Relaxed surfaces of C3Hf4Sn2 (P-3m1)

Miller indices refer to the conventional cell with roughly a = 3.3 Å, c = 15.2 Å. A slab's termination, or an adsorbate's site, needn't be the most stable one. Unless it was free, the lattice is the bulk crystal's, which may come from another functional.

A (0001) slab (C3Hf4Sn2), relaxed in r2SCAN:
9
Lattice="3.3262 0 0 -1.6631 2.8806 0 0 0 27.4981" pbc="T T F"
Sn 1.663 0.96 7.296
Hf 0 0 9.886
C 0 1.92 11.027
Hf 1.663 0.96 12.464
C 0 0 13.749
Hf 0 1.92 15.034
C 1.663 0.96 16.471
Hf 0 0 17.612
Sn 0 1.92 20.202
